Relaxed point defects in IrGaB2O6 (R-3)

Each is one defect in a periodic cell, named by the atoms that it adds and removes. Nearby atoms may have rearranged, and its site needn't be the most stable one. Unless it was free, the lattice is the bulk crystal's, which may come from another functional.

O in place of one B atom (B21Ga11Ir11O67, charge +1, atomic moments summing to 1.9 μB), loosely relaxed in r2SCAN:
110
Lattice="-2.3184 -1.3385 9.5682 -9.2735 2.677 -4.7841 2.3184 -9.3696 -4.7841" pbc="T T T"
Ir -6.955 -6.686 -9.553
Ga -6.919 -3.927 -7.256
O -6.988 -6.411 -6.468
O -3.039 -7.862 -6.013
B -2.316 -6.691 -6
O -7.572 -5.305 -5.958
O -5.35 -3.846 -6.028
O -7.885 -2.7 -6.019
O -5.435 -6.737 -5.875
Ir -4.64 -5.352 -4.785
Ir -6.95 -1.331 -4.777
B -4.648 -8.043 -3.58
O -1.377 -7.992 -3.558
B -0.002 -8.038 -3.559
O -3.939 -6.865 -3.555
O 0.726 -6.867 -3.56
O -8.317 -3.974 -3.562
B -6.941 -4.014 -3.559
O -3.69 -3.972 -3.553
B -2.318 -4.02 -3.554
O -6.225 -2.844 -3.558
O 0.647 -9.252 -3.549
O -6.291 -5.227 -3.55
O -1.666 -5.235 -3.549
O -8.618 -1.204 -3.54
O -3.992 -1.203 -3.543
B -9.279 0.001 -3.545
O -6.021 0.054 -3.543
O -8.578 1.187 -3.516
Ga -6.951 -6.691 -2.392
Ga -2.316 -6.701 -2.385
Ga -4.634 -2.675 -2.388
Ga -6.958 1.379 -2.41
O -7.893 -5.382 -1.251
O -2.951 -8.17 -1.227
O -5.355 -6.532 -1.234
O -0.704 -6.536 -1.209
B -4.634 -5.36 -1.226
O -3.258 -5.404 -1.226
B 0.012 -5.362 -1.21
O -0.652 -4.157 -1.209
O -5.282 -4.146 -1.232
O -7.692 -2.501 -1.231
O -3.044 -2.51 -1.216
O -5.6 -1.366 -1.225
O -0.944 -1.384 -1.205
B -6.971 -1.333 -1.217
B -2.32 -1.34 -1.211
O -7.637 -0.117 -1.194
O -2.97 -0.128 -1.221
Ir -4.626 -8.035 -0.009
Ir 0.037 -8.044 0.011
Ir -6.944 -4.003 -0.022
Ir -2.322 -4.027 -0.003
Ir -9.31 -0.018 0
Ir -4.638 0.002 -0.005
O 0.739 -9.556 1.223
O -6.298 -7.885 1.204
O -1.653 -7.918 1.205
B -6.942 -6.668 1.188
O -3.683 -6.662 1.224
B -2.309 -6.705 1.212
O -8.311 -6.597 1.158
O -6.213 -5.503 1.208
O -1.592 -5.528 1.228
O -3.988 -3.892 1.215
O -8.607 -3.841 1.189
B -4.646 -2.686 1.21
O -1.384 -2.658 1.223
B -9.28 -2.648 1.211
O -6.019 -2.636 1.226
O -8.551 -1.471 1.222
O -3.928 -1.512 1.213
O -6.304 0.125 1.222
O -8.354 1.338 1.219
Ga -2.316 -9.372 2.396
Ga -4.636 -5.357 2.385
Ga -0.003 -5.373 2.383
Ga -2.356 -1.37 2.358
Ga -6.931 -1.333 2.416
O -3.023 -2.851 3.544
O -0.712 -9.21 3.554
O -3.259 -8.073 3.564
B 0.005 -8.035 3.555
O -5.287 -6.817 3.567
O -0.659 -6.83 3.555
O -3.051 -5.218 3.559
O -5.576 -4.053 3.565
O -0.963 -4.102 3.619
B -6.947 -4.011 3.566
B -2.35 -4.044 3.583
O -7.609 -2.803 3.557
O -9.998 -1.167 3.573
O -5.339 -1.175 3.567
O -3.23 -0.057 3.559
B -9.274 0.004 3.574
O -7.898 -0.039 3.559
B -4.61 -0.006 3.572
O -9.931 1.213 3.563
O -0.89 -1.518 3.673
Ir -2.319 -6.702 4.791
Ir -4.644 -2.687 4.805
O -1.374 -5.31 6.02
O -3.908 -4.192 6.022
O -1.666 -2.573 6.021
B -6.961 -1.329 6.018
O -3.685 -1.31 6.018
B -2.316 -1.344 6.009
O -6.231 -0.163 6.014
Ga -2.331 -4.036 7.211

O in place of one B atom (B21Ga11Ir11O67, charge -1), loosely relaxed in r2SCAN:
110
Lattice="-2.3184 -1.3385 9.5682 -9.2735 2.677 -4.7841 2.3184 -9.3696 -4.7841" pbc="T T T"
Ga -6.943 -4.03 -7.195
O -5.243 -6.571 -6.115
O -2.988 -7.883 -6.017
O -6.996 -6.656 -6.046
B -2.285 -6.705 -5.994
O -7.79 -5.315 -6.047
O -5.356 -3.855 -6.002
O -7.897 -2.691 -6.013
Ir -4.568 -5.342 -4.768
Ir -6.959 -1.325 -4.773
O 0.652 -9.25 -3.573
B -4.635 -8.038 -3.593
O -1.363 -7.991 -3.55
B 0.015 -8.035 -3.56
O -3.894 -6.876 -3.565
O 0.729 -6.858 -3.58
O -6.287 -5.217 -3.587
O -8.323 -3.962 -3.556
B -6.945 -4.013 -3.583
O -6.229 -2.836 -3.558
O -8.558 1.171 -3.555
O -1.659 -5.215 -3.539
B -2.311 -4.001 -3.526
O -3.677 -3.947 -3.479
O -8.627 -1.207 -3.542
O -3.99 -1.194 -3.534
O -6.017 0.052 -3.544
Ga -6.953 -6.692 -2.455
Ga -2.316 -6.695 -2.391
Ga -4.644 -2.664 -2.375
Ga -6.967 1.363 -2.384
O -5.371 -6.527 -1.253
O -0.942 -9.4 -1.226
O -2.962 -8.159 -1.235
O -0.738 -6.494 -1.21
B -9.262 -5.36 -1.226
O -7.888 -5.393 -1.249
B -4.646 -5.359 -1.232
O -3.274 -5.411 -1.223
B 0.004 -5.334 -1.218
O -5.295 -4.145 -1.224
O -0.65 -4.125 -1.225
O -7.679 -2.508 -1.218
O -3.042 -2.501 -1.207
O -5.588 -1.375 -1.21
O -0.94 -1.377 -1.234
B -6.966 -1.33 -1.21
B -2.311 -1.338 -1.214
O -7.624 -0.126 -1.223
O -2.963 -0.128 -1.226
Ir -4.632 -8.025 -0.023
Ir -0.022 -7.996 0.016
Ir -6.956 -4.024 0.001
Ir -2.322 -4.025 -0.009
Ir -9.304 -0.04 0.009
Ir -4.622 -0.004 0.008
O 0.709 -9.528 1.215
O -6.294 -7.91 1.166
B -6.958 -6.708 1.223
O -3.706 -6.65 1.221
B -2.333 -6.697 1.235
O -8.33 -6.641 1.186
O -6.236 -5.529 1.241
O -1.604 -5.529 1.229
O -8.616 -3.899 1.233
O -3.991 -3.904 1.213
B -9.259 -2.683 1.245
O -6.012 -2.653 1.236
B -4.638 -2.693 1.223
B -0.011 -2.669 1.229
O -1.385 -2.648 1.182
O -3.923 -1.52 1.236
O -6.298 0.119 1.218
O -8.326 1.371 1.189
O -1.687 -7.906 1.262
O -8.526 -1.526 1.268
Ga -2.312 -9.375 2.395
Ga -4.643 -5.361 2.396
Ga -0.004 -5.354 2.397
Ga -2.329 -1.353 2.378
Ga -6.945 -1.342 2.402
O -3.035 -2.852 3.537
O -9.926 1.217 3.529
O -0.711 -9.206 3.552
O -3.23 -8.081 3.57
O -5.228 -6.818 3.588
O -0.644 -6.827 3.566
O -3.055 -5.214 3.554
O -5.586 -4.065 3.57
O -0.973 -4.096 3.578
B -6.962 -4.023 3.577
B -2.349 -4.038 3.564
O -7.605 -2.807 3.579
O -0.906 -1.457 3.572
O -9.996 -1.159 3.566
O -5.358 -1.17 3.563
B -9.272 0.012 3.556
O -7.897 -0.037 3.552
B -4.629 0.002 3.564
Ir -2.314 -6.694 4.789
Ir -4.651 -2.684 4.791
Ir -11.589 1.336 4.782
O -1.361 -5.314 6.022
O -3.898 -4.176 6.013
O -1.682 -2.551 6.006
B -6.961 -1.323 6.014
O -3.698 -1.293 5.994
B -2.321 -1.331 5.974
O -6.233 -0.158 5.999
Ga -2.309 -4.005 7.178

O in place of one B atom (B21Ga11Ir11O67, charge -3), loosely relaxed in r2SCAN:
110
Lattice="-2.3184 -1.3385 9.5682 -9.2735 2.677 -4.7841 2.3184 -9.3696 -4.7841" pbc="T T T"
O -5.75 -5.86 -7.104
Ga -6.988 -4.185 -7.053
O -3.018 -7.909 -5.985
B -2.323 -6.729 -5.969
O -7.822 -5.408 -6.01
O -7.915 -2.651 -5.994
O -5.342 -6.663 -5.94
O -5.364 -3.801 -5.805
Ir -6.976 -1.318 -4.758
Ir -4.585 -5.349 -4.695
O 0.673 -9.25 -3.652
O -8.543 1.167 -3.673
B -4.632 -8.061 -3.564
B 0.038 -8.042 -3.564
O 0.722 -6.854 -3.592
O -6.296 -5.19 -3.557
B -6.976 -3.996 -3.58
O -8.347 -3.919 -3.601
O -1.35 -8.011 -3.528
O -3.883 -6.905 -3.522
O -1.678 -5.226 -3.538
B -2.318 -4.01 -3.52
O -3.684 -3.942 -3.452
O -6.265 -2.812 -3.504
O -8.645 -1.196 -3.526
O -3.994 -1.208 -3.513
O -6.017 0.027 -3.515
Ga -6.973 -6.683 -2.492
Ga -2.3 -6.714 -2.37
Ga -7.008 1.334 -2.412
Ga -4.672 -2.677 -2.349
O -7.88 -5.294 -1.412
B -9.245 -5.34 -1.257
O -0.983 -1.449 -1.278
O -9.906 1.287 -1.336
O -2.966 -8.171 -1.216
O -5.399 -6.54 -1.238
O -0.747 -6.479 -1.212
B -4.669 -5.38 -1.212
O -3.297 -5.432 -1.213
B -0.003 -5.323 -1.211
O -5.309 -4.162 -1.196
O -0.677 -4.122 -1.23
O -7.686 -2.515 -1.19
O -3.086 -2.52 -1.197
O -5.59 -1.395 -1.174
B -2.339 -1.369 -1.227
B -6.968 -1.344 -1.193
O -7.61 -0.134 -1.229
O -2.978 -0.148 -1.231
Ir -4.673 -8.038 -0.007
Ir -0.028 -7.983 -0.005
Ir -6.973 -4.06 0.036
Ir -2.342 -4.032 -0.004
Ir -9.307 -0.035 -0.03
Ir -4.619 -0.026 0.041
O -8.339 -6.464 0.63
O 0.716 -9.542 1.16
O -6.328 -7.967 1.166
O -3.752 -6.648 1.23
O -1.635 -5.535 1.239
O -3.997 -3.917 1.236
O -1.4 -2.639 1.157
B -0.029 -2.65 1.215
O -6.299 0.093 1.241
O -8.313 1.368 1.174
O -1.739 -7.897 1.312
B -7.128 -6.78 1.334
B -2.375 -6.7 1.26
O -6.319 -5.553 1.344
O -8.614 -3.951 1.323
B -9.25 -2.736 1.292
O -6.004 -2.68 1.273
B -4.62 -2.691 1.262
O -8.537 -1.566 1.308
O -3.899 -1.528 1.278
Ga -2.329 -9.373 2.396
Ga -4.715 -5.382 2.397
Ga -0.018 -5.352 2.398
Ga -6.955 -1.373 2.412
Ga -2.155 -1.285 2.481
O -9.928 1.199 3.432
O -0.708 -9.184 3.474
O -3.084 -5.208 3.546
O -9.998 -1.171 3.542
B -9.276 0 3.519
O -3.268 -8.097 3.591
O -5.275 -6.849 3.614
O -0.645 -6.814 3.59
O -5.584 -4.059 3.602
O -0.992 -4.094 3.556
B -2.368 -4.033 3.558
O -7.599 -2.786 3.627
O -3.021 -2.833 3.57
O -5.367 -1.174 3.584
O -7.903 -0.053 3.554
B -4.626 -0.01 3.572
O -3.262 -0.038 3.571
B -6.961 -4.005 3.659
Ir -2.323 -6.703 4.786
Ir -4.644 -2.68 4.806
O -1.361 -5.336 6.018
O -3.902 -4.193 6.002
O -1.695 -2.563 5.973
B -6.968 -1.34 6.035
O -3.699 -1.289 6.002
B -2.319 -1.335 5.954
O -6.252 -0.17 6.012
Ga -2.308 -4.024 7.154
Ir -2.319 -1.337 9.43

O in place of one B atom (B21Ga11Ir11O67, charge -2, atomic moments summing to 0.9 μB), loosely relaxed in r2SCAN:
110
Lattice="-2.3184 -1.3385 9.5682 -9.2735 2.677 -4.7841 2.3184 -9.3696 -4.7841" pbc="T T T"
O -5.766 -5.864 -7.098
Ga -6.961 -4.179 -7.091
O -7.927 -5.441 -6.072
O -3.013 -7.906 -5.988
B -2.314 -6.727 -5.969
O -7.91 -2.692 -5.999
O -5.354 -6.663 -5.938
O -5.376 -3.803 -5.819
Ir -6.971 -1.328 -4.767
Ir -4.583 -5.347 -4.7
O 0.667 -9.257 -3.651
O -8.548 1.165 -3.652
B -4.631 -8.059 -3.568
B 0.031 -8.049 -3.559
O 0.721 -6.861 -3.566
O -6.305 -5.2 -3.577
B -6.97 -3.999 -3.577
O -8.345 -3.931 -3.611
O -1.355 -8.014 -3.522
O -3.887 -6.901 -3.524
O -1.672 -5.23 -3.526
B -2.316 -4.012 -3.516
O -3.682 -3.948 -3.455
O -6.262 -2.817 -3.505
O -8.637 -1.206 -3.538
O -3.991 -1.212 -3.521
O -6.016 0.025 -3.535
Ga -6.962 -6.679 -2.468
Ga -2.311 -6.713 -2.367
Ga -6.981 1.339 -2.417
Ga -4.664 -2.677 -2.35
O -7.877 -5.292 -1.409
O -0.974 -1.452 -1.267
O -9.926 1.327 -1.286
O -2.967 -8.171 -1.211
O -5.392 -6.536 -1.236
O -0.757 -6.49 -1.176
B -4.662 -5.373 -1.207
O -3.289 -5.426 -1.203
B -9.243 -5.341 -1.248
B 0 -5.335 -1.201
O -5.309 -4.16 -1.202
O -0.667 -4.133 -1.219
O -7.686 -2.511 -1.198
O -3.08 -2.523 -1.19
O -5.591 -1.388 -1.184
B -2.334 -1.371 -1.223
B -6.968 -1.339 -1.199
O -2.972 -0.15 -1.23
O -7.613 -0.126 -1.233
Ir -4.669 -8.037 -0.003
Ir -0.039 -8.012 0.002
Ir -6.965 -4.051 0.039
Ir -2.34 -4.032 0.012
Ir -9.301 -0.011 -0.036
Ir -4.62 -0.026 0.032
O -8.354 -6.454 0.643
O 0.713 -9.531 1.149
O -6.334 -7.959 1.162
O -3.742 -6.654 1.239
O -3.998 -3.915 1.238
B -0.015 -2.662 1.203
O -1.389 -2.646 1.187
O -6.299 0.098 1.237
O -8.319 1.372 1.171
O -1.715 -7.893 1.29
B -7.134 -6.775 1.334
B -2.367 -6.694 1.263
O -6.323 -5.554 1.345
O -1.629 -5.529 1.253
O -8.612 -3.933 1.315
B -9.254 -2.722 1.278
O -6.004 -2.671 1.268
B -4.621 -2.689 1.262
O -8.543 -1.545 1.27
O -3.898 -1.524 1.281
Ga -2.33 -9.375 2.398
Ga -4.71 -5.38 2.399
Ga -0.014 -5.352 2.404
Ga -6.957 -1.367 2.404
Ga -2.184 -1.299 2.458
O -9.933 1.201 3.434
O -0.705 -9.187 3.474
O -9.994 -1.172 3.54
B -9.276 0.002 3.52
O -7.902 -0.045 3.548
O -3.257 -8.096 3.59
O -5.266 -6.847 3.615
O -0.644 -6.815 3.594
O -3.075 -5.211 3.56
O -5.587 -4.062 3.601
O -0.983 -4.083 3.571
B -6.963 -4.005 3.646
B -2.364 -4.035 3.567
O -7.602 -2.787 3.609
O -3.014 -2.832 3.565
O -5.371 -1.178 3.582
O -3.267 -0.051 3.583
B -4.636 -0.014 3.577
Ir -2.318 -6.702 4.8
Ir -4.648 -2.685 4.802
B -2.327 -1.332 5.95
O -1.363 -5.33 6.022
O -3.9 -4.193 6.006
O -1.689 -2.551 5.965
B -6.964 -1.344 6.025
O -3.701 -1.293 6.004
O -6.249 -0.171 6.014
Ga -2.309 -4.027 7.159
Ir -2.323 -1.337 9.438

Ga in place of one O atom (B22Ga12Ir11O65, charge +1), loosely relaxed in r2SCAN:
110
Lattice="-2.3184 -1.3385 9.5682 -9.2735 2.677 -4.7841 2.3184 -9.3696 -4.7841" pbc="T T T"
O -3.073 -7.863 -5.992
O -5.552 -6.685 -6.001
B -2.365 -6.689 -6.004
B -6.918 -6.682 -5.895
Ga -7.162 -3.582 -5.914
O -7.56 -5.496 -5.656
O -5.264 -3.819 -5.707
Ir -7.116 -1.452 -4.766
Ir -4.591 -5.382 -4.666
O 0.581 -6.954 -3.928
B -0.079 -8.112 -3.662
O -4.013 -1.227 -3.566
O -6.05 0.03 -3.559
O -8.561 1.167 -3.58
O 0.672 -9.248 -3.544
B -4.621 -8.057 -3.529
O -5.998 -7.987 -3.548
O -1.427 -8.049 -3.485
O -3.88 -6.908 -3.495
O -1.641 -5.232 -3.542
O -8.322 -4.007 -3.459
O -3.667 -3.983 -3.493
B -2.299 -4.018 -3.533
O -8.683 -1.21 -3.483
O -6.252 -5.232 -3.401
B -6.943 -4.053 -3.358
O -6.284 -2.849 -3.425
Ga -6.934 -6.742 -2.352
Ga -2.282 -6.693 -2.364
Ga -4.614 -2.661 -2.358
Ga -6.964 1.342 -2.392
O -7.912 -5.395 -1.256
O -0.933 -9.4 -1.162
O -2.947 -8.152 -1.2
O -5.337 -6.528 -1.186
B -4.582 -5.377 -1.2
O -3.202 -5.426 -1.195
O -5.192 -4.151 -1.202
O -0.641 -4.082 -1.199
O -7.69 -2.469 -1.226
O -3.056 -2.502 -1.193
O -5.59 -1.362 -1.224
O -0.97 -1.4 -1.249
B -6.962 -1.302 -1.223
B -2.337 -1.337 -1.212
O -7.618 -0.096 -1.218
O -2.986 -0.123 -1.206
O -9.971 1.53 -1.244
O -0.51 -6.431 -1.108
B 0.076 -5.196 -0.967
Ir -6.902 -3.982 -0.097
Ir -4.636 -8.047 0.009
Ir -2.328 -4.002 0.028
Ir -9.279 0.036 0.003
Ir -4.668 -0.012 0.013
Ir -0.009 -8.062 0.131
O -8.626 -3.735 0.866
O -8.262 -6.725 1.026
B -9.305 -2.576 1.111
O -6.26 -7.913 1.245
O -1.749 -7.905 1.234
B -6.896 -6.708 1.167
B -2.366 -6.684 1.237
O -3.739 -6.631 1.231
O -6.263 -5.494 1.235
O -1.62 -5.524 1.241
O -3.987 -3.873 1.232
B -4.639 -2.662 1.222
O -6.017 -2.63 1.196
O -3.922 -1.491 1.246
O -6.312 0.094 1.245
O 0.725 -9.577 1.265
B -0.038 -2.656 1.251
O -1.407 -2.611 1.251
O -8.584 -1.43 1.265
Ga -9.331 -5.312 1.521
Ga -2.365 -9.389 2.374
Ga -4.671 -5.334 2.391
Ga -0.048 -5.338 2.438
Ga -6.956 -1.36 2.408
Ga -2.325 -1.306 2.427
B -0.017 -8.055 3.445
O -0.708 -9.241 3.467
O -3.311 -8.068 3.523
O -0.708 -6.859 3.466
O -3.085 -5.119 3.54
O -5.56 -3.998 3.535
O -9.915 1.143 3.549
O -5.314 -6.805 3.594
B -2.345 -3.968 3.571
O -0.97 -4.039 3.595
O -7.687 -2.845 3.552
O -2.978 -2.754 3.581
O -10.024 -1.23 3.576
O -5.359 -1.167 3.571
B -9.264 -0.073 3.586
O -7.893 -0.087 3.584
B -4.627 0.002 3.593
B -6.918 -3.984 3.663
Ir -2.387 -6.668 4.681
Ir -4.639 -2.658 4.802
O -1.396 -5.345 6.017
O -3.911 -4.182 6.016
O -1.671 -2.564 6.009
B -7.002 -1.357 6.001
B -2.332 -1.36 6.027
O -3.703 -1.307 6.029
O -6.258 -0.196 6.011
Ga -2.319 -4.004 7.153
Ir -2.314 -1.39 9.499

Ga in place of one O atom (B22Ga12Ir11O65, charge +3), loosely relaxed in r2SCAN:
110
Lattice="-2.3184 -1.3385 9.5682 -9.2735 2.677 -4.7841 2.3184 -9.3696 -4.7841" pbc="T T T"
O -3.059 -7.867 -6.004
B -6.929 -6.669 -5.973
O -5.572 -6.684 -6.019
B -2.349 -6.69 -6.002
O -7.612 -5.425 -5.9
O -5.393 -3.823 -5.919
Ga -7.285 -3.555 -5.582
Ir -7.023 -1.366 -4.753
Ir -4.628 -5.352 -4.746
O 0.615 -6.866 -3.659
B -0.059 -8.09 -3.594
O -6.018 -7.973 -3.571
B -4.645 -8.032 -3.572
O -3.916 -6.861 -3.569
B -2.32 -4.013 -3.553
O -3.996 -1.23 -3.557
O -6.03 0.023 -3.577
O -8.548 1.164 -3.567
O 0.675 -9.235 -3.543
O -1.409 -8.02 -3.53
O -6.27 -5.241 -3.456
O -1.66 -5.227 -3.544
O -8.294 -3.989 -3.522
O -3.692 -3.976 -3.536
O -8.649 -1.208 -3.515
O -6.244 -2.848 -3.432
B -6.915 -4.049 -3.313
Ga -6.938 -6.748 -2.357
Ga -2.365 -6.695 -2.417
Ga -6.958 1.328 -2.376
Ga -4.594 -2.66 -2.343
O -7.901 -5.394 -1.251
O -0.937 -9.4 -1.187
O -2.954 -8.146 -1.231
O -5.341 -6.538 -1.203
O -0.651 -6.519 -1.195
B -4.61 -5.372 -1.202
O -3.232 -5.405 -1.208
O -5.249 -4.152 -1.209
O -0.649 -4.099 -1.211
O -7.686 -2.493 -1.208
O -3.046 -2.513 -1.184
O -5.587 -1.366 -1.22
O -0.958 -1.398 -1.236
B -6.959 -1.319 -1.209
B -2.331 -1.342 -1.203
O -7.619 -0.112 -1.224
O -2.98 -0.131 -1.203
O -9.994 1.562 -1.229
B -0.132 -5.301 -1.125
Ir -4.608 -8.049 -0.001
Ir -6.916 -3.997 -0.041
Ir -2.329 -4.009 0.037
Ir -9.284 0.036 -0.006
Ir -4.656 -0.004 0.006
Ir -0.023 -8.058 0.064
O -8.234 -6.781 1.117
O -8.569 -3.78 1.127
O 0.709 -9.548 1.248
O -6.232 -7.943 1.241
B -6.842 -6.738 1.185
O -3.699 -6.652 1.231
B -2.33 -6.7 1.237
O -6.233 -5.519 1.231
O -1.586 -5.536 1.228
O -3.987 -3.881 1.234
B -4.636 -2.665 1.226
B -0.021 -2.664 1.248
B -9.298 -2.588 1.199
O -6.015 -2.632 1.217
O -3.921 -1.492 1.238
O -8.576 -1.445 1.236
O -6.314 0.131 1.223
O -1.691 -7.921 1.25
O -1.391 -2.625 1.257
Ga -9.235 -5.392 1.565
Ga -2.358 -9.394 2.398
Ga -4.634 -5.348 2.397
Ga -0.041 -5.317 2.445
Ga -6.937 -1.319 2.392
Ga -2.336 -1.332 2.411
O -0.723 -9.216 3.539
B -0.008 -8.045 3.481
O -0.667 -6.832 3.533
O -5.602 -4.043 3.546
O -3.291 -8.063 3.556
O -5.315 -6.81 3.571
O -3.06 -5.162 3.552
B -6.958 -3.973 3.592
B -2.339 -3.989 3.576
O -0.964 -4.047 3.601
O -7.649 -2.79 3.574
O -2.983 -2.781 3.571
O -10.003 -1.21 3.578
O -5.356 -1.164 3.563
O -7.888 -0.06 3.566
B -9.256 -0.042 3.577
B -4.634 0.006 3.575
O -9.923 1.162 3.556
Ir -2.36 -6.673 4.741
Ir -4.648 -2.672 4.788
O -3.918 -4.182 6.014
O -1.667 -2.545 6.007
B -6.965 -1.36 5.995
O -3.71 -1.308 6.016
B -2.34 -1.346 6.01
O -6.249 -0.19 6.011
O -1.385 -5.362 6.071
Ga -2.327 -3.974 7.143
Ir -2.318 -1.393 9.518

Ga in place of one O atom (B22Ga12Ir11O65, charge -1), loosely relaxed in r2SCAN:
110
Lattice="-2.3184 -1.3385 9.5682 -9.2735 2.677 -4.7841 2.3184 -9.3696 -4.7841" pbc="T T T"
Ga -6.882 -4.11 -7.494
B -6.974 -6.738 -5.961
O -5.588 -6.724 -5.994
B -2.3 -6.673 -5.977
O -5.226 -3.882 -5.951
Ga -7.793 -2.797 -6.033
O -3.033 -7.818 -5.911
O -7.644 -5.575 -5.943
Ir -4.599 -5.362 -4.76
Ir -6.867 -1.275 -4.695
O 0.694 -6.963 -3.806
B -0.037 -8.085 -3.646
O -1.669 -5.261 -3.599
O -8.299 -3.952 -3.614
B -6.915 -4 -3.554
O -3.659 -3.97 -3.551
B -2.29 -4.029 -3.569
B -9.28 0.023 -3.556
O -8.554 1.195 -3.56
B -4.654 -8.076 -3.543
O -1.407 -8.028 -3.54
O -3.953 -6.903 -3.515
O -6.276 -5.217 -3.55
O -6.19 -2.833 -3.494
O -8.612 -1.168 -3.533
O -3.952 -1.167 -3.514
O -5.905 0.168 -3.287
Ga -6.942 -6.688 -2.415
Ga -2.404 -6.741 -2.423
Ga -4.618 -2.655 -2.39
Ga -6.952 1.385 -2.33
O -3.022 -8.213 -1.253
O -7.884 -5.362 -1.297
O -5.258 -4.137 -1.257
O -0.927 -4.124 -1.326
O -7.687 -2.484 -1.262
O -5.383 -6.527 -1.217
B -4.652 -5.357 -1.23
O -3.293 -5.398 -1.223
B -0.394 -5.375 -1.21
O -3.077 -2.476 -1.203
O -5.588 -1.397 -1.183
O -0.966 -1.39 -1.229
B -6.955 -1.319 -1.222
B -2.337 -1.319 -1.211
O -7.609 -0.112 -1.193
O -2.968 -0.098 -1.207
O -9.979 1.436 -1.243
O -1.039 -6.577 -1.109
Ir -6.927 -3.982 -0.081
Ir -4.626 -8.031 0.009
Ir -0.039 -8.039 -0.007
Ir -2.405 -3.985 0.027
Ir -9.275 -0.021 0.014
Ir -4.652 -0.009 0.013
O -8.602 -3.842 0.973
O -8.258 -6.695 1.091
O 0.761 -9.548 1.174
O -1.682 -7.868 1.22
B -6.883 -6.683 1.166
B -2.333 -6.662 1.217
O -3.706 -6.629 1.223
O -6.22 -5.49 1.19
B -9.253 -2.665 1.162
O -6.036 -2.63 1.216
O -1.39 -2.627 1.226
O -3.933 -1.508 1.246
O -6.319 0.089 1.236
O -1.675 0.087 1.207
O -8.342 1.35 1.238
O -6.252 -7.883 1.259
O -1.631 -5.479 1.252
O -4.016 -3.87 1.301
B -4.667 -2.669 1.254
O -8.558 -1.488 1.274
Ga 0.003 -5.327 2.349
Ga -2.285 -9.343 2.388
Ga -4.642 -5.341 2.412
Ga -6.962 -1.368 2.427
Ga -2.318 -1.342 2.402
O -0.67 -9.212 3.479
O -3.245 -8.054 3.539
B 0.015 -8.017 3.491
O -0.662 -6.824 3.48
O -9.914 1.221 3.549
O -5.271 -6.804 3.562
O -3.044 -5.167 3.569
O -0.942 -4.071 3.578
B -6.897 -4.03 3.613
O -5.519 -4.028 3.576
B -2.316 -4.01 3.576
O -7.546 -2.813 3.599
O -2.956 -2.795 3.581
O -10.009 -1.153 3.593
O -5.358 -1.203 3.57
O -7.899 -0.054 3.594
O -3.282 -0.058 3.574
B -9.274 0.001 3.578
B -4.657 -0.027 3.569
Ir -2.315 -6.696 4.75
Ir -4.615 -2.669 4.811
O -3.886 -4.193 6.004
O -1.661 -2.559 6.03
O -3.666 -1.287 6.031
B -2.297 -1.34 6.002
O -6.136 -0.128 5.995
O -1.359 -5.355 6.071
B -6.901 -1.27 6.114
Ga -2.323 -4.026 7.197
Ir -2.315 -1.36 9.528
